Relaxed surfaces of Na3Ti8B18 (P-6m2)

Miller indices refer to the conventional cell with roughly a = 3.0 Å, c = 72.5 Å. A slab's termination, or an adsorbate's site, needn't be the most stable one. Unless it was free, the lattice is the bulk crystal's, which may come from another functional.

A (10-19) slab (180 B, 30 Na and 80 Ti atoms), relaxed in r2SCAN+rVV10 with the first 200 atoms held:
290
Lattice="3.0357 0 0 1.5179 76.4135 0 0 0 31.9518" pbc="T T F"
Ti 3.036 53.556 11.648
Ti 3.036 70.441 11.616
B 1.518 16.991 11.721
B 1.518 0.143 11.764
B 3.036 48.433 11.822
B 3.036 65.318 11.791
Ti 1.518 11.871 11.897
Na 1.518 29.144 11.992
B 1.518 51.758 11.984
B 1.518 68.644 11.953
B 1.518 6.753 12.074
Ti 1.518 63.521 12.128
B 3.036 10.075 12.234
B 3.036 26.925 12.191
Ti 1.518 46.636 12.159
B 1.518 58.403 12.304
Ti 3.036 4.954 12.41
Ti 3.036 21.843 12.38
B 3.036 44.876 12.507
B 3.036 61.725 12.464
B 3.036 16.72 12.555
Ti 3.036 56.605 12.64
B 1.518 76.285 12.598
B 1.518 3.156 12.746
B 1.518 20.042 12.715
B 3.036 51.487 12.817
B 3.036 68.373 12.786
Na 3.036 73.971 12.766
Ti 1.518 14.924 12.891
B 1.518 71.658 12.934
B 1.518 26.653 13.024
B 1.518 54.809 12.977
B 1.518 9.804 13.067
Ti 1.518 66.575 13.122
B 3.036 13.126 13.228
Ti 1.518 49.686 13.152
B 1.518 44.604 13.34
B 1.518 61.454 13.298
Ti 3.036 8.008 13.404
Ti 3.036 24.893 13.373
Na 1.518 38.979 13.352
B 3.036 19.771 13.548
Na 3.036 42.385 13.539
B 3.036 47.89 13.489
B 3.036 64.776 13.458
B 3.036 2.885 13.579
Ti 3.036 59.658 13.634
B 1.518 6.211 13.74
B 1.518 23.096 13.709
Na 3.036 32.007 13.846
B 3.036 54.538 13.81
B 3.036 71.386 13.767
Ti 1.518 1.088 13.915
Ti 1.518 17.973 13.884
Na 1.518 35.357 14.016
B 1.518 57.86 13.971
B 1.518 12.855 14.061
Ti 1.518 52.742 14.147
Ti 1.518 69.627 14.116
B 3.036 16.177 14.221
B 1.518 47.619 14.322
B 1.518 64.504 14.291
B 1.518 75.742 14.264
Ti 3.036 11.057 14.397
B 3.036 22.825 14.543
Na 3.036 28.33 14.492
B 3.036 50.944 14.483
B 3.036 67.83 14.452
B 3.036 5.939 14.574
Ti 3.036 62.707 14.628
B 1.518 9.261 14.734
B 1.518 26.111 14.691
Ti 3.036 45.822 14.659
B 3.036 57.589 14.804
Ti 1.518 4.14 14.909
Ti 1.518 21.029 14.879
B 1.518 44.062 15.007
B 1.518 60.911 14.964
B 1.518 15.906 15.054
Ti 1.518 55.791 15.14
B 3.036 75.471 15.097
B 3.036 2.342 15.246
B 3.036 19.228 15.215
B 1.518 50.673 15.317
B 1.518 67.559 15.286
Na 1.518 73.157 15.266
Ti 3.036 14.11 15.391
B 3.036 70.844 15.434
B 3.036 25.839 15.524
B 3.036 53.995 15.477
B 3.036 8.99 15.567
Ti 3.036 65.761 15.622
B 1.518 12.312 15.727
Ti 3.036 48.872 15.652
B 3.036 43.79 15.84
B 3.036 60.64 15.798
Ti 1.518 7.194 15.904
Ti 1.518 24.079 15.873
Na 3.036 38.165 15.852
B 1.518 18.957 16.048
Na 1.518 41.571 16.039
B 1.518 47.076 15.989
B 1.518 63.962 15.958
B 1.518 2.071 16.079
Ti 1.518 58.844 16.134
B 3.036 5.397 16.24
B 3.036 22.282 16.209
Na 1.518 31.193 16.346
B 1.518 53.724 16.31
B 1.518 70.572 16.267
Ti 3.036 0.274 16.415
Ti 3.036 17.159 16.384
Na 3.036 34.543 16.516
B 3.036 57.046 16.47
B 3.036 12.041 16.561
Ti 3.036 51.928 16.647
Ti 3.036 68.813 16.616
B 1.518 15.363 16.721
B 3.036 46.805 16.822
B 3.036 63.69 16.791
B 3.036 74.928 16.764
Ti 1.518 10.243 16.897
B 1.518 22.01 17.042
Na 1.518 27.516 16.992
B 1.518 50.13 16.983
B 1.518 67.016 16.952
B 1.518 5.125 17.074
Ti 1.518 61.893 17.127
B 3.036 8.447 17.234
B 3.036 25.297 17.191
Ti 1.518 45.008 17.159
B 1.518 56.774 17.304
Ti 3.036 3.326 17.409
Ti 3.036 20.215 17.379
B 3.036 43.247 17.507
B 3.036 60.097 17.464
B 3.036 15.092 17.554
Ti 3.036 54.977 17.64
B 1.518 74.657 17.597
B 1.518 1.528 17.745
B 1.518 18.414 17.715
B 3.036 49.859 17.816
B 3.036 66.745 17.786
Na 3.036 72.343 17.765
Ti 1.518 13.296 17.891
B 1.518 70.029 17.934
B 1.518 25.025 18.024
B 1.518 53.181 17.977
B 1.518 8.176 18.067
Ti 1.518 64.947 18.122
B 3.036 11.498 18.227
Ti 1.518 48.058 18.152
B 1.518 42.976 18.34
B 1.518 59.826 18.297
Ti 3.036 6.38 18.404
Ti 3.036 23.264 18.372
Na 1.518 37.351 18.352
B 3.036 18.143 18.548
Na 3.036 40.757 18.539
B 3.036 46.262 18.489
B 3.036 63.147 18.457
B 3.036 1.257 18.579
Ti 3.036 58.029 18.634
B 1.518 4.583 18.74
B 1.518 21.468 18.709
Na 3.036 30.379 18.846
B 3.036 52.91 18.81
B 3.036 69.758 18.767
Ti 1.518 16.344 18.884
Ti 3.036 75.873 18.915
Na 1.518 33.729 19.015
B 1.518 56.232 18.97
B 1.518 11.227 19.061
Ti 1.518 51.114 19.147
Ti 1.518 67.999 19.116
B 3.036 14.549 19.221
B 1.518 45.991 19.322
B 1.518 62.876 19.291
B 1.518 74.114 19.264
Ti 3.036 9.429 19.397
B 3.036 21.196 19.542
Na 3.036 26.702 19.492
B 3.036 49.316 19.483
B 3.036 66.202 19.452
B 3.036 4.311 19.573
Ti 3.036 61.079 19.627
B 1.518 7.633 19.733
B 1.518 24.483 19.691
Ti 3.036 44.194 19.658
B 3.036 55.96 19.804
Ti 1.518 19.401 19.879
B 1.518 42.433 20.007
B 1.518 59.283 19.964
B 1.518 14.278 20.054
Ti 1.518 54.163 20.14
B 3.036 73.843 20.097
B 3.036 17.6 20.214
B 1.518 49.045 20.316
B 1.518 65.93 20.285
Na 1.518 71.529 20.265
Ti 3.036 6.515 7.545
B 1.518 4.896 7.818
B 1.518 56.278 8.224
Ti 1.518 51.224 8.286
B 3.036 4.503 8.503
Ti 3.036 9.586 8.529
B 3.036 49.614 8.56
B 1.518 7.85 8.738
B 3.036 56.079 8.716
Ti 1.518 2.715 8.948
Ti 1.518 54.28 9.213
B 1.518 59.38 9.214
B 1.518 49.231 9.25
B 3.036 1.149 9.362
Ti 3.036 12.646 9.516
B 3.036 52.524 9.476
B 3.036 7.557 9.579
B 1.518 10.903 9.712
Ti 3.036 47.457 9.68
B 3.036 59.213 9.738
Ti 1.518 5.794 9.953
B 1.518 0.754 10.09
B 1.518 45.895 10.067
Na 1.518 74.891 10.097
B 3.036 3.974 10.236
Na 3.036 39.958 10.238
Ti 1.518 57.366 10.16
B 1.518 62.439 10.196
B 1.518 52.267 10.315
Ti 3.036 15.7 10.517
B 3.036 55.588 10.456
B 3.036 10.617 10.561
B 1.518 13.948 10.704
Na 1.518 43.343 10.724
Ti 3.036 50.507 10.699
B 3.036 62.268 10.728
B 3.036 72.506 10.707
Na 1.518 32.989 10.8
B 3.036 45.497 10.81
Ti 1.518 8.823 10.905
Na 3.036 36.439 10.853
B 1.518 48.702 10.981
B 1.518 3.706 11.072
B 1.518 72.225 11.109
Ti 1.518 60.444 11.176
B 1.518 65.523 11.221
B 3.036 7.033 11.263
B 1.518 55.33 11.298
Ti 3.036 1.923 11.465
Ti 3.036 18.759 11.512
B 3.036 58.665 11.457
B 3.036 13.67 11.555
B 3.036 7.432 20.313
Ti 3.036 12.499 20.342
B 3.036 24.248 20.536
B 3.036 42.104 20.51
B 3.036 69.165 20.456
Ti 3.036 64.113 20.582
B 1.518 10.675 20.792
Ti 1.518 22.464 20.82
B 3.036 58.997 20.819
Ti 1.518 57.244 21.01
B 1.518 62.345 20.961
B 1.518 17.333 21.058
B 3.036 20.678 21.219
B 1.518 68.775 21.198
B 3.036 10.511 21.327
Ti 3.036 15.556 21.342
Na 3.036 36.398 21.539
Na 1.518 40.1 21.515
Ti 3.036 67.197 21.59
B 1.518 13.724 21.775
B 3.036 62.051 21.802
Na 1.518 29.346 22.007
Ti 1.518 60.312 21.999
B 1.518 65.403 22.023
B 1.518 20.424 22.067
Na 3.036 32.769 22.118
B 3.036 23.656 22.193
B 3.036 13.548 22.299
Ti 3.036 18.628 22.345
Na 1.518 25.81 22.307
B 3.036 65.01 22.711
B 1.518 16.784 22.771
B 1.518 23.277 22.919
Ti 1.518 63.394 22.99
B 3.036 16.626 23.298
Ti 3.036 21.752 23.326
B 1.518 19.905 23.815
B 3.036 19.681 24.291
